Relaxed structures: Pna21 MgGeN2(100) on Pbcm CaNb2O4(011)

2 cells of MgGeN2(100) on 1 of CaNb2O4(011), with [001] along [100]; the film is strained by +0.4% and −2.2% in the plane and +0.5% along its normal. The learned potential PET-MAD placed the film on the substrate, for up to three pairs of terminations. DFT then relaxed up to 6 Å on each side of the interface, with the rest of the substrate held and the rest of the film rigid, and the same atoms of each slab alone.

The interface (18 Ca, 28 Ge, 28 Mg, 56 N, 36 Nb and 72 O atoms), relaxed in r2SCAN+rVV10:
238
Lattice="5.0485 0 0 0 13.2335 0 0 0 56" pbc="T T F"
Nb 1.052 8.273 6.825
O 2.551 9.468 7.08
O 2.396 2.607 7.176
O 4.961 6.601 7.295
O 0.094 13.199 7.481
Ca 4.145 11.046 7.793
Nb 1.603 1.139 7.997
Ca 3.916 4.113 7.965
Nb 3.308 7.687 8.018
O 0.011 8.864 8.54
O 2.623 12.652 8.578
O 0.068 2.28 8.7
O 2.511 5.844 8.66
Nb 0.798 6.939 9.248
Nb 4.295 0.459 9.332
O 2.594 1.583 9.819
O 2.465 8.124 9.847
O 0.041 11.792 9.921
O 5.008 5.131 9.982
Ca 0.986 2.998 10.64
Nb 3.324 6.325 10.578
Ca 0.951 9.709 10.598
Nb 1.746 12.972 10.556
O 5.015 7.542 11.136
O 0.053 0.903 11.226
O 2.48 4.555 11.32
O 2.567 11.141 11.275
Nb 0.813 5.731 11.897
Nb 4.241 12.262 11.852
O 2.592 0.203 12.437
O 2.487 6.858 12.456
O 5.01 3.856 12.576
O 0.039 10.449 12.625
Ca 4.082 1.771 13.207
Nb 3.311 5.041 13.188
Ca 4.082 8.311 13.169
Nb 1.738 11.658 13.188
O 5.01 6.226 13.8
O 0.039 12.867 13.751
O 2.487 3.224 13.92
O 2.592 9.879 13.939
Nb 0.804 4.359 14.477
Nb 4.245 11.056 14.516
O 2.457 5.536 15.054
O 2.561 12.191 15.073
O 5.01 2.548 15.242
O 0.039 9.188 15.193
Ca 0.966 0.41 15.786
Nb 3.311 3.757 15.805
Ca 0.966 7.104 15.824
Nb 1.738 10.373 15.805
O 5.01 4.966 16.368
O 0.039 11.559 16.417
O 2.561 8.556 16.537
O 2.457 1.978 16.556
Nb 0.804 3.154 17.133
Nb 4.245 9.691 17.094
O 2.487 4.289 17.69
O 2.592 10.868 17.672
O 5.01 1.287 17.81
O 0.039 7.88 17.859
Nb 3.311 2.472 18.422
Ca 4.082 5.742 18.403
Nb 1.738 9.089 18.422
Ca 4.082 12.436 18.441
O 5.01 3.657 19.034
O 0.039 10.298 18.985
O 2.487 0.655 19.154
O 2.592 7.31 19.173
Nb 0.804 1.79 19.711
Nb 4.245 8.486 19.75
O 2.457 2.966 20.289
O 2.561 9.621 20.308
O 0.039 6.619 20.428
O 5.01 13.212 20.476
Nb 3.311 1.188 21.04
Nb 1.738 7.804 21.04
Ca 0.966 11.074 21.021
Ca 0.966 4.534 21.058
O 5.01 2.397 21.603
O 0.039 8.989 21.651
O 2.561 5.987 21.771
O 2.457 12.642 21.79
Nb 4.245 7.122 22.328
Nb 0.804 0.585 22.368
O 2.487 1.72 22.925
O 2.592 8.299 22.906
O 5.01 11.951 23.045
O 0.039 5.311 23.093
Ca 4.082 3.173 23.638
Nb 1.738 6.52 23.657
Ca 4.082 9.867 23.675
Nb 3.311 13.136 23.657
O 0.039 7.729 24.22
O 5.01 1.088 24.268
O 2.592 4.741 24.407
O 2.487 11.319 24.389
Nb 0.783 12.45 24.943
Nb 4.253 5.919 24.981
O 2.444 0.389 25.503
O 2.561 7.061 25.549
O 0.087 4.061 25.634
O 4.961 10.63 25.712
Ca 1.032 1.956 26.284
Nb 1.784 5.228 26.292
Ca 0.912 8.459 26.308
Nb 3.271 11.864 26.272
O 4.974 13.053 26.825
O 0.067 6.396 26.877
O 2.362 10.088 27.039
O 2.636 3.421 27.061
Nb 4.344 4.517 27.527
Nb 0.696 11.255 27.593
O 2.416 12.365 28.14
O 0.145 2.772 28.181
O 2.697 5.61 28.209
O 4.896 9.382 28.412
Nb 3.149 10.589 28.854
Nb 1.694 3.89 28.952
Ca 4.328 0.888 29.203
O 0.09 5.068 29.247
Ca 4.163 7.152 29.267
O 4.792 11.713 29.364
O 2.508 2.27 29.593
O 2.432 8.88 29.741
Nb 0.688 10.037 30.244
N 0.166 1.312 31.388
N 0.189 8.258 31.354
Mg 2.205 1.599 31.472
Ge 2.242 4.779 31.546
Mg 2.315 8.184 31.634
Ge 2.369 11.393 31.706
N 0.44 11.351 31.828
N 0.491 4.958 32.042
N 2.984 6.417 32.237
N 2.931 12.993 32.32
Ge 4.814 6.539 32.427
Ge 4.806 13.123 32.406
Mg 4.809 3.097 32.463
N 2.754 3.275 32.606
N 2.752 9.878 32.739
Mg 4.748 9.686 32.807
N 0.22 6.684 34.244
N 0.209 13.172 34.237
Mg 2.303 6.432 34.273
Mg 2.296 13.09 34.33
Ge 2.244 3.164 34.389
N 0.4 3.01 34.481
Ge 2.227 9.788 34.521
N 0.4 9.684 34.65
Ge 4.77 1.484 35.225
N 2.924 1.619 35.163
Mg 4.84 4.828 35.241
N 2.909 8.218 35.178
Ge 4.75 8.111 35.29
Mg 4.809 11.49 35.333
N 2.734 4.7 35.369
N 2.744 11.331 35.399
N 0.219 1.371 37.043
N 0.219 7.988 37.043
Mg 2.294 1.518 37.134
Mg 2.294 8.134 37.134
Ge 2.237 4.802 37.188
Ge 2.237 11.419 37.188
N 0.393 4.937 37.263
N 0.393 11.554 37.263
N 2.918 6.339 37.934
N 2.918 12.956 37.934
Ge 4.762 6.475 38.009
Ge 4.762 13.092 38.009
Mg 4.817 3.141 38.061
Mg 4.817 9.758 38.061
N 2.742 3.288 38.152
N 2.742 9.905 38.152
N 0.218 6.596 39.804
N 0.218 13.213 39.804
Ge 2.238 3.166 39.947
Mg 2.293 6.45 39.894
Ge 2.238 9.783 39.947
Mg 2.293 13.067 39.894
N 0.394 3.031 40.022
N 0.394 9.647 40.022
N 2.917 1.629 40.693
N 2.917 8.246 40.693
Ge 4.761 1.493 40.767
Mg 4.818 4.826 40.822
Ge 4.761 8.11 40.767
Mg 4.818 11.443 40.822
N 2.743 4.679 40.912
N 2.743 11.296 40.912
N 0.219 1.371 42.562
N 0.219 7.988 42.562
Mg 2.294 1.518 42.653
Ge 2.237 4.802 42.707
Mg 2.294 8.134 42.653
Ge 2.237 11.419 42.707
N 0.393 4.937 42.782
N 0.393 11.554 42.782
N 2.918 6.339 43.453
Ge 4.762 6.475 43.528
N 2.918 12.956 43.453
Ge 4.762 13.092 43.528
Mg 4.817 3.141 43.581
Mg 4.817 9.758 43.581
N 2.742 3.288 43.671
N 2.742 9.905 43.671
N 0.21 6.592 45.333
N 0.21 13.209 45.333
Mg 2.289 6.451 45.422
Mg 2.289 13.068 45.422
N 0.413 3.032 45.525
Ge 2.261 3.181 45.473
N 0.413 9.648 45.525
Ge 2.261 9.797 45.473
Ge 4.749 1.517 46.242
N 2.917 1.626 46.208
Ge 4.749 8.133 46.242
N 2.917 8.242 46.208
Mg 4.819 4.789 46.293
Mg 4.819 11.406 46.293
N 2.728 4.701 46.427
N 2.728 11.318 46.427
N 0.222 1.387 48.083
N 0.222 8.004 48.083
Mg 2.284 1.551 48.237
Mg 2.284 8.168 48.237
Ge 2.289 4.695 48.3
N 0.42 4.885 48.317
Ge 2.289 11.312 48.3
N 0.42 11.501 48.317
Ge 4.643 6.416 48.662
Ge 4.643 13.033 48.662
N 2.915 6.341 48.911
N 2.915 12.958 48.911
Mg 4.732 3.14 49.114
Mg 4.732 9.757 49.114
N 2.731 3.231 49.196
N 2.731 9.848 49.196

The strained slab of Pna21 MgGeN2(100) alone (28 Ge, 28 Mg and 56 N atoms), relaxed in r2SCAN+rVV10:
112
Lattice="5.0485 0 0 0 13.2335 0 0 0 30.72" pbc="T T F"
N 0.179 1.438 6.517
N 0.179 8.055 6.517
Mg 2.18 1.527 6.596
Mg 2.18 8.144 6.596
N 0.358 4.936 6.83
N 0.358 11.553 6.83
Ge 2.092 4.866 7.039
Ge 2.092 11.482 7.039
N 2.91 6.401 7.402
Ge 4.782 6.591 7.413
N 2.91 13.017 7.402
Ge 4.782 13.207 7.413
Mg 4.779 3.114 7.48
Mg 4.779 9.731 7.48
N 2.722 3.277 7.635
N 2.722 9.894 7.635
N 0.168 6.582 9.294
N 0.168 13.2 9.294
Mg 2.253 6.492 9.416
Mg 2.253 13.108 9.416
N 0.356 3.043 9.512
Ge 2.189 3.154 9.469
N 0.356 9.66 9.512
Ge 2.189 9.77 9.469
Ge 4.746 1.486 10.241
N 2.896 1.635 10.188
Ge 4.747 8.103 10.24
N 2.896 8.252 10.189
Mg 4.781 4.833 10.292
Mg 4.78 11.45 10.292
N 2.7 4.694 10.386
N 2.7 11.311 10.386
N 0.184 1.381 12.046
N 0.184 7.998 12.046
Mg 2.259 1.528 12.137
Mg 2.259 8.144 12.137
Ge 2.203 4.812 12.191
Ge 2.203 11.429 12.191
N 0.358 4.947 12.267
N 0.358 11.564 12.267
N 2.884 6.349 12.937
N 2.884 12.966 12.937
Ge 4.728 6.485 13.012
Ge 4.728 13.102 13.012
Mg 4.783 3.151 13.065
Mg 4.783 9.768 13.065
N 2.708 3.298 13.155
N 2.708 9.915 13.155
N 0.184 6.606 14.807
N 0.184 13.223 14.807
Mg 2.258 6.46 14.897
Mg 2.258 13.076 14.897
N 0.359 3.041 15.025
Ge 2.204 3.176 14.95
N 0.359 9.657 15.025
Ge 2.204 9.793 14.95
N 2.883 1.639 15.696
N 2.883 8.256 15.696
Ge 4.727 1.503 15.77
Mg 4.784 4.836 15.825
Ge 4.727 8.12 15.77
Mg 4.784 11.453 15.825
N 2.709 4.689 15.916
N 2.709 11.306 15.916
N 0.184 1.381 17.565
N 0.184 7.998 17.565
Mg 2.259 1.528 17.656
Ge 2.203 4.812 17.711
Mg 2.259 8.144 17.656
Ge 2.203 11.429 17.711
N 0.358 4.947 17.785
N 0.358 11.564 17.785
N 2.884 6.349 18.456
Ge 4.728 6.485 18.531
N 2.884 12.966 18.456
Ge 4.728 13.102 18.531
Mg 4.783 3.151 18.584
Mg 4.783 9.768 18.584
N 2.708 3.298 18.674
N 2.708 9.915 18.674
N 0.176 6.602 20.336
N 0.176 13.219 20.336
Mg 2.255 6.461 20.425
Mg 2.255 13.078 20.425
N 0.378 3.042 20.528
Ge 2.226 3.191 20.477
N 0.378 9.658 20.528
Ge 2.226 9.807 20.477
Ge 4.714 1.527 21.245
N 2.883 1.636 21.211
Ge 4.714 8.143 21.245
N 2.883 8.252 21.211
Mg 4.785 4.799 21.297
Mg 4.785 11.416 21.297
N 2.694 4.711 21.43
N 2.694 11.328 21.43
N 0.188 1.397 23.086
N 0.188 8.014 23.086
Mg 2.249 1.561 23.24
Mg 2.249 8.178 23.24
Ge 2.255 4.705 23.303
N 0.385 4.895 23.32
Ge 2.255 11.322 23.303
N 0.385 11.511 23.32
Ge 4.608 6.426 23.665
Ge 4.608 13.043 23.665
N 2.881 6.351 23.914
N 2.881 12.967 23.914
Mg 4.697 3.15 24.117
Mg 4.697 9.766 24.117
N 2.697 3.241 24.2
N 2.697 9.858 24.2

The interface (18 Ca, 28 Ge, 28 Mg, 56 N, 36 Nb and 72 O atoms), relaxed in r2SCAN+rVV10:
238
Lattice="5.0485 0 0 0 13.2335 0 0 0 56" pbc="T T F"
Nb 4.106 1.458 6.767
O 2.727 2.743 7.095
O 2.933 9.247 7.119
O 0.102 13.082 7.429
O 4.852 6.518 7.544
Ca 4.219 10.898 7.895
Nb 1.803 0.999 8.005
Ca 4.03 4.421 8.046
Nb 3.43 7.769 8.097
O 0.068 2.232 8.496
O 2.456 5.955 8.673
O 4.973 8.839 8.811
O 2.637 12.461 8.766
Nb 4.286 0.411 9.357
Nb 0.741 6.956 9.359
O 2.596 1.554 9.864
O 2.418 8.133 9.865
O 0.065 11.79 10.02
O 4.994 5.129 10.068
Ca 0.961 2.989 10.615
Nb 1.765 12.951 10.643
Nb 3.298 6.341 10.651
Ca 0.959 9.71 10.688
O 5.005 7.534 11.241
O 0.058 0.911 11.255
O 2.461 4.544 11.383
O 2.582 11.137 11.378
Nb 4.25 12.267 11.932
Nb 0.806 5.721 11.975
O 2.592 0.203 12.513
O 2.487 6.858 12.532
O 5.01 3.856 12.652
O 0.039 10.449 12.701
Ca 4.082 8.311 13.245
Ca 4.082 1.771 13.283
Nb 3.311 5.041 13.264
Nb 1.738 11.658 13.264
O 0.039 12.867 13.827
O 5.01 6.226 13.876
O 2.487 3.224 13.996
O 2.592 9.879 14.015
Nb 0.804 4.359 14.553
Nb 4.245 11.056 14.592
O 2.457 5.536 15.13
O 2.561 12.191 15.149
O 5.01 2.548 15.318
O 0.039 9.188 15.269
Ca 0.966 0.41 15.862
Nb 3.311 3.757 15.881
Ca 0.966 7.104 15.9
Nb 1.738 10.373 15.881
O 5.01 4.966 16.444
O 0.039 11.559 16.493
O 2.457 1.978 16.632
O 2.561 8.556 16.613
Nb 0.804 3.154 17.209
Nb 4.245 9.691 17.17
O 2.592 10.868 17.748
O 2.487 4.289 17.766
O 5.01 1.287 17.887
O 0.039 7.88 17.935
Nb 3.311 2.472 18.498
Ca 4.082 5.742 18.48
Nb 1.738 9.089 18.498
Ca 4.082 12.436 18.517
O 5.01 3.657 19.11
O 0.039 10.298 19.062
O 2.487 0.655 19.23
O 2.592 7.31 19.249
Nb 0.804 1.79 19.787
Nb 4.245 8.486 19.826
O 2.457 2.966 20.365
O 2.561 9.621 20.384
O 0.039 6.619 20.504
O 5.01 13.212 20.552
Nb 3.311 1.188 21.115
Ca 0.966 4.534 21.134
Nb 1.738 7.804 21.115
Ca 0.966 11.074 21.097
O 5.01 2.397 21.679
O 0.039 8.989 21.727
O 2.561 5.987 21.847
O 2.457 12.642 21.866
Nb 0.804 0.585 22.444
Nb 4.245 7.122 22.404
O 2.487 1.72 23.001
O 2.592 8.299 22.982
O 5.01 11.951 23.121
O 0.039 5.311 23.169
Ca 4.082 3.173 23.714
Nb 1.738 6.52 23.733
Nb 3.311 13.136 23.733
Ca 4.082 9.867 23.752
O 5.01 1.088 24.344
O 0.039 7.729 24.296
O 2.592 4.741 24.483
O 2.487 11.319 24.465
Nb 0.786 12.458 25.018
Nb 4.263 5.912 25.057
O 2.434 0.398 25.605
O 2.571 7.045 25.605
O 0.081 4.032 25.723
O 4.966 10.654 25.765
Nb 1.776 5.227 26.339
Ca 0.963 1.945 26.427
Ca 0.947 8.474 26.378
Nb 3.253 11.845 26.365
O 0.09 6.392 26.943
O 4.953 13.051 26.91
O 2.623 3.404 27.088
O 2.347 10.087 27.179
Nb 4.319 4.539 27.625
Nb 0.668 11.238 27.659
O 2.676 5.7 28.202
O 4.93 9.433 28.255
O 2.396 12.282 28.289
O 0.137 2.732 28.513
Nb 1.873 3.979 28.961
Nb 3.315 10.454 28.997
Ca 4.093 0.564 29.161
Ca 4.431 7.364 29.308
O 0.136 5.098 29.373
O 4.833 11.698 29.351
O 2.691 8.79 29.684
O 2.714 2.286 29.804
Nb 4.365 3.468 30.347
N 4.979 1.607 31.391
N 0.013 7.861 31.501
Mg 2.067 8.154 31.526
Mg 2.011 1.585 31.561
Ge 2.135 11.374 31.59
Ge 1.998 4.717 31.731
N 0.083 4.687 31.95
N 0.339 11.556 31.987
N 2.767 13.04 32.279
N 2.658 6.313 32.393
Ge 4.606 13.15 32.412
Ge 4.536 6.447 32.503
Mg 4.67 9.671 32.52
N 2.548 3.217 32.748
N 2.589 9.861 32.669
Mg 4.596 2.973 32.957
N 0.034 0.012 34.253
N 5.036 6.523 34.323
Mg 2.123 13.025 34.301
Mg 2.08 6.439 34.385
N 0.216 9.602 34.541
Ge 2.063 9.75 34.453
Ge 2.066 3.127 34.566
N 0.245 3.013 34.766
N 2.744 1.558 35.233
N 2.732 8.206 35.226
Ge 4.582 1.423 35.347
Ge 4.578 8.068 35.287
Mg 4.653 11.413 35.301
Mg 4.623 4.833 35.397
N 2.549 11.291 35.425
N 2.562 4.672 35.453
N 0.038 1.326 37.101
N 0.038 7.943 37.101
Mg 2.113 1.472 37.192
Ge 2.056 4.757 37.247
Mg 2.113 8.089 37.192
Ge 2.056 11.373 37.247
N 0.212 4.892 37.322
N 0.212 11.508 37.322
N 2.737 6.293 37.992
N 2.737 12.91 37.992
Mg 4.636 3.096 38.12
Ge 4.582 6.43 38.067
Mg 4.636 9.713 38.12
Ge 4.582 13.046 38.067
N 2.561 3.243 38.211
N 2.561 9.86 38.211
N 0.037 6.551 39.862
N 0.037 13.167 39.862
Ge 2.057 3.121 40.006
Mg 2.112 6.404 39.953
Ge 2.057 9.737 40.006
Mg 2.112 13.021 39.953
N 0.213 2.985 40.08
N 0.213 9.602 40.08
Ge 4.581 1.448 40.825
N 2.736 1.583 40.751
Ge 4.581 8.064 40.825
N 2.736 8.2 40.751
Mg 4.637 4.781 40.88
Mg 4.637 11.398 40.88
N 2.563 4.634 40.971
N 2.563 11.251 40.971
N 0.038 1.326 42.62
N 0.038 7.943 42.62
Mg 2.113 1.472 42.711
Mg 2.113 8.089 42.711
Ge 2.056 4.757 42.766
N 0.212 4.892 42.841
Ge 2.056 11.373 42.766
N 0.212 11.508 42.841
N 2.737 6.293 43.511
N 2.737 12.91 43.511
Mg 4.636 3.096 43.639
Ge 4.582 6.43 43.586
Mg 4.636 9.713 43.639
Ge 4.582 13.046 43.586
N 2.561 3.243 43.73
N 2.561 9.86 43.73
N 0.03 6.546 45.391
N 0.03 13.163 45.391
Ge 2.08 3.135 45.532
Mg 2.109 6.405 45.48
Ge 2.08 9.752 45.532
Mg 2.109 13.022 45.48
N 0.232 2.986 45.584
N 0.232 9.603 45.584
Ge 4.568 1.471 46.3
N 2.736 1.58 46.266
Ge 4.568 8.088 46.3
N 2.736 8.197 46.266
Mg 4.639 4.743 46.352
Mg 4.639 11.36 46.352
N 2.547 4.656 46.485
N 2.547 11.272 46.485
N 0.042 1.341 48.141
N 0.042 7.958 48.141
Mg 2.103 1.506 48.295
Mg 2.103 8.122 48.295
Ge 2.109 4.65 48.358
N 0.239 4.839 48.375
Ge 2.109 11.267 48.358
N 0.239 11.456 48.375
Ge 4.462 6.37 48.721
Ge 4.462 12.987 48.721
N 2.735 6.295 48.969
N 2.735 12.912 48.969
Mg 4.551 3.094 49.173
Mg 4.551 9.711 49.173
N 2.55 3.186 49.255
N 2.55 9.802 49.255

The interface (18 Ca, 28 Ge, 28 Mg, 56 N, 36 Nb and 72 O atoms), relaxed in r2SCAN+rVV10:
238
Lattice="5.0485 0 0 0 13.2335 0 0 0 57.6" pbc="T T F"
O 2.546 7.026 7.251
Nb 1.136 8.08 7.851
O 2.453 9.438 8.393
O 4.996 6.479 8.486
O 0.028 13.004 8.524
Ca 4.07 10.926 9.021
Ca 4.182 4.378 9.108
Nb 3.335 7.606 9.101
Nb 1.463 0.903 9.167
O 0.112 2.355 9.639
O 5.025 8.792 9.568
O 2.52 5.774 9.825
O 2.589 12.517 9.781
Nb 4.222 0.464 10.367
Nb 0.819 6.921 10.39
O 2.527 1.562 10.873
O 2.486 8.107 10.949
O 5.032 5.116 11.131
O 0.034 11.787 11.058
Ca 0.973 2.989 11.73
Nb 3.337 6.323 11.71
Ca 0.966 9.692 11.686
Nb 1.741 12.951 11.704
O 0.029 0.912 12.294
O 5.034 7.545 12.263
O 2.481 4.543 12.447
O 2.559 11.141 12.408
Nb 0.822 5.726 13.032
Nb 4.241 12.265 12.973
O 2.592 0.203 13.562
O 2.487 6.858 13.581
O 5.01 3.856 13.701
O 0.039 10.449 13.75
Ca 4.082 1.771 14.332
Nb 3.311 5.041 14.313
Ca 4.082 8.311 14.294
Nb 1.738 11.658 14.313
O 5.01 6.226 14.925
O 0.039 12.867 14.876
O 2.487 3.224 15.045
O 2.592 9.879 15.064
Nb 0.804 4.359 15.602
Nb 4.245 11.056 15.641
O 2.457 5.536 16.179
O 2.561 12.191 16.198
O 0.039 9.188 16.318
O 5.01 2.548 16.367
Ca 0.966 0.41 16.911
Nb 3.311 3.757 16.93
Ca 0.966 7.104 16.949
Nb 1.738 10.373 16.93
O 5.01 4.966 17.493
O 0.039 11.559 17.542
O 2.457 1.978 17.681
O 2.561 8.556 17.662
Nb 4.245 9.691 18.219
Nb 0.804 3.154 18.258
O 2.487 4.289 18.815
O 2.592 10.868 18.797
O 5.01 1.287 18.935
O 0.039 7.88 18.984
Nb 3.311 2.472 19.547
Ca 4.082 5.742 19.528
Nb 1.738 9.089 19.547
Ca 4.082 12.436 19.566
O 0.039 10.298 20.11
O 5.01 3.657 20.159
O 2.487 0.655 20.279
O 2.592 7.31 20.298
Nb 0.804 1.79 20.836
Nb 4.245 8.486 20.875
O 2.457 2.966 21.414
O 2.561 9.621 21.432
O 0.039 6.619 21.553
O 5.01 13.212 21.601
Ca 0.966 11.074 22.145
Nb 3.311 1.188 22.164
Ca 0.966 4.534 22.183
Nb 1.738 7.804 22.164
O 5.01 2.397 22.727
O 0.039 8.989 22.776
O 2.561 5.987 22.896
O 2.457 12.642 22.915
Nb 0.804 0.585 23.492
Nb 4.245 7.122 23.453
O 2.487 1.72 24.05
O 2.592 8.299 24.031
O 0.039 5.311 24.218
O 5.01 11.951 24.17
Ca 4.082 3.173 24.763
Nb 1.738 6.52 24.782
Ca 4.082 9.867 24.8
Nb 3.311 13.136 24.782
O 0.039 7.729 25.345
O 5.01 1.088 25.393
O 2.592 4.741 25.532
O 2.487 11.319 25.513
Nb 4.226 5.91 26.118
Nb 0.822 12.47 26.058
O 2.47 0.423 26.631
O 2.542 7.03 26.673
O 0.003 4.042 26.837
O 5.044 10.65 26.783
Nb 1.705 5.229 27.449
Ca 0.979 8.501 27.354
Nb 3.353 11.875 27.373
Ca 0.98 1.972 27.458
O 0.003 6.424 27.986
O 0.018 13.073 27.967
O 2.509 10.058 28.057
O 2.464 3.447 28.403
Nb 4.177 4.567 28.725
Nb 0.86 11.235 28.654
O 2.577 12.391 29.224
O 2.546 5.741 29.326
O 0.021 9.359 29.347
O 0.061 2.798 29.517
Nb 3.362 10.531 29.913
Ca 4.182 7.352 30.099
Nb 1.422 4.148 30.227
Ca 4.597 0.615 30.277
O 4.982 5.323 30.416
O 5.032 11.651 30.483
O 2.51 8.724 30.783
Nb 0.885 9.93 31.208
O 2.487 11.286 31.567
N 0.307 8.015 32.445
N 0.335 1.057 32.522
Ge 2.544 4.364 32.643
N 0.676 4.128 32.67
Mg 2.409 7.755 32.672
Mg 2.332 1.014 32.928
N 0.547 10.778 33.163
Ge 2.392 10.988 33.316
Mg 0.005 5.999 33.44
Ge 4.991 2.615 33.46
N 3.143 2.798 33.494
N 2.932 5.938 33.688
Mg 4.978 12.669 33.704
Ge 4.87 9.204 33.801
N 3.04 9.38 33.794
N 2.936 12.567 33.972
N 0.412 2.578 35.351
Mg 2.493 2.756 35.471
Ge 2.429 5.981 35.52
N 0.57 6.114 35.537
N 0.374 9.143 35.561
Mg 2.429 9.26 35.717
Ge 2.405 12.685 35.738
N 0.565 12.766 35.709
N 3.103 1.002 36.381
Ge 4.955 1.112 36.403
Mg 5.014 4.329 36.419
N 3.098 7.469 36.377
Ge 4.937 7.588 36.433
N 2.918 4.477 36.54
Mg 4.983 10.963 36.488
N 2.909 11.108 36.587
N 0.398 1.166 38.22
N 0.398 7.783 38.22
Mg 2.473 1.02 38.31
Mg 2.473 7.636 38.31
N 0.572 4.217 38.44
Ge 2.416 4.352 38.365
N 0.572 10.834 38.44
Ge 2.416 10.969 38.365
N 3.097 2.815 39.111
N 3.097 9.432 39.111
Ge 4.941 2.679 39.185
Mg 4.996 6.013 39.238
Ge 4.941 9.296 39.185
Mg 4.996 12.63 39.238
N 2.921 5.866 39.329
N 2.921 12.483 39.329
N 0.397 2.558 40.98
N 0.397 9.175 40.98
Mg 2.472 2.704 41.071
Ge 2.417 5.988 41.124
Mg 2.472 9.321 41.071
Ge 2.417 12.605 41.124
N 0.573 6.124 41.198
N 0.573 12.74 41.198
N 3.096 0.908 41.87
Ge 4.94 1.044 41.943
N 3.096 7.525 41.87
Ge 4.94 7.661 41.943
Mg 4.997 4.328 41.999
Mg 4.997 10.945 41.999
N 2.922 4.475 42.089
N 2.922 11.091 42.089
N 0.398 1.166 43.739
N 0.398 7.783 43.739
Mg 2.473 1.02 43.829
Mg 2.473 7.636 43.829
Ge 2.416 4.352 43.884
Ge 2.416 10.969 43.884
N 0.572 4.217 43.959
N 0.572 10.834 43.959
N 3.097 2.815 44.63
N 3.097 9.432 44.63
Ge 4.941 2.679 44.705
Ge 4.941 9.296 44.705
N 2.921 5.866 44.848
Mg 4.996 6.013 44.757
N 2.921 12.483 44.848
Mg 4.996 12.63 44.757
N 0.389 2.562 46.51
N 0.389 9.179 46.51
Mg 2.468 2.703 46.599
Mg 2.468 9.32 46.599
Ge 2.44 5.974 46.65
N 0.591 6.123 46.702
Ge 2.44 12.59 46.65
N 0.591 12.739 46.702
N 3.096 0.912 47.384
Ge 4.928 1.021 47.419
N 3.096 7.529 47.384
Ge 4.928 7.638 47.419
Mg 4.998 4.365 47.47
Mg 4.998 10.982 47.47
N 2.907 4.453 47.604
N 2.907 11.07 47.604
N 0.401 1.151 49.26
N 0.401 7.767 49.26
Mg 2.463 0.987 49.414
Mg 2.463 7.603 49.414
N 0.598 4.27 49.494
Ge 2.468 4.459 49.477
N 0.598 10.886 49.494
Ge 2.468 11.076 49.477
Ge 4.822 2.738 49.839
Ge 4.822 9.355 49.839
N 3.094 2.813 50.088
N 3.094 9.43 50.088
Mg 4.911 6.014 50.291
Mg 4.911 12.631 50.291
N 2.91 5.923 50.373
N 2.91 12.54 50.373
